Relaxed point defects in Ni3Si2 (R-3m)

Each is one defect in a periodic cell, named by the atoms that it adds and removes. Nearby atoms may have rearranged, and its site needn't be the most stable one. Unless it was free, the lattice is the bulk crystal's, which may come from another functional.

One interstitial C atom (CNi48Si32), relaxed in r2SCAN with the lattice free:
81
Lattice="4.8341 8.3729 0 0 -16.7458 0 0 -27.9097 -11.9979" pbc="T T T"
Si 2.458 -34.842 -11.996
Si 0.022 -30.759 -11.996
Si 4.776 -30.691 -11.996
Si 2.419 -26.515 -11.988
Ni 1.085 -38.133 -10.227
Ni 0.085 -32.156 -10.152
Ni 3.535 -30.047 -10.152
Ni 2.411 -27.926 -10.177
Ni 1.201 -25.803 -10.177
Ni 3.645 -25.817 -10.177
Ni 3.479 -21.862 -10.227
Ni 2.693 -19.551 -10.227
Ni 3.637 -17.344 -10.152
Ni 1.202 -34.29 -10.147
Ni 1.128 -29.947 -10.147
Ni 0.092 -23.682 -10.147
Si 2.419 -32.097 -9.778
Si 4.725 -27.866 -9.798
Si 0.096 -27.837 -9.798
Si 2.436 -23.843 -9.798
C 2.419 -20.934 -9.004
Si 0.096 -30.775 -8.211
Si 2.419 -26.515 -8.231
Si 2.436 -18.024 -8.211
Si 4.725 -14.001 -8.211
Ni 1.128 -28.666 -7.862
Ni 3.535 -28.566 -7.857
Ni 0.085 -26.457 -7.857
Ni 3.637 -24.523 -7.857
Ni 1.202 -24.322 -7.862
Ni 0.092 -18.185 -7.862
Ni 1.201 -32.81 -7.832
Ni 2.411 -30.687 -7.832
Ni 2.693 -22.316 -7.782
Ni 1.085 -20.479 -7.782
Ni 3.479 -20.005 -7.782
Ni 3.645 -16.05 -7.832
Si 0.022 -27.854 -6.013
Si 0.035 -25.092 -5.959
Si 2.458 -23.771 -6.013
Si 0.009 -16.79 -5.959
Si 2.419 -15.352 -6.021
Si 2.378 -12.546 -5.959
Si 4.776 -11.176 -6.013
Si 2.419 -20.934 -5.908
Ni 1.179 -20.253 -4.129
Ni 0.012 -18.168 -4.138
Ni 1.224 -16.047 -4.146
Ni 3.619 -16.039 -4.146
Ni 2.415 -13.969 -4.146
Ni 1.184 -11.858 -4.138
Ni 3.619 -11.852 -4.131
Ni 0.016 -9.767 -4.131
Ni 1.228 -7.655 -4.138
Ni 3.622 -7.69 -4.131
Ni 2.449 -5.602 -4.129
Ni 3.629 -3.454 -4.129
Si 0.001 -22.338 -3.798
Si 2.411 -18.137 -3.798
Si 0.01 -13.952 -3.798
Si 2.419 -9.77 -3.794
Si 0.01 -16.751 -2.213
Si 2.411 -12.566 -2.213
Si 0.001 -8.365 -2.213
Si 2.419 -4.188 -2.217
Ni 0.016 -20.936 -1.879
Ni 1.184 -18.845 -1.873
Ni 2.415 -16.734 -1.865
Ni 1.224 -14.656 -1.865
Ni 3.619 -14.664 -1.865
Ni 0.012 -12.535 -1.873
Ni 1.179 -10.451 -1.882
Ni 3.629 -10.503 -1.882
Ni 2.449 -8.355 -1.882
Ni 1.228 -6.302 -1.873
Ni 3.622 -6.268 -1.879
Ni 3.619 -2.106 -1.879
Si 0.009 -13.914 -0.052
Si 2.419 -9.77 -0.103
Si 0.035 -5.611 -0.052
Si 2.378 -1.412 -0.052
